Relaxed crystal structures

Sc2BiSe (R-3m), relaxed in PBEsol:
{"group": "R-3m", "cell": {"a": 3.964, "c": 20.005}, "sites": [["Sc", "6c", 0, 0, 0.2405], ["Bi", "3a", 0, 0, 0], ["Se", "3b", 0, 0, 0.5]]}
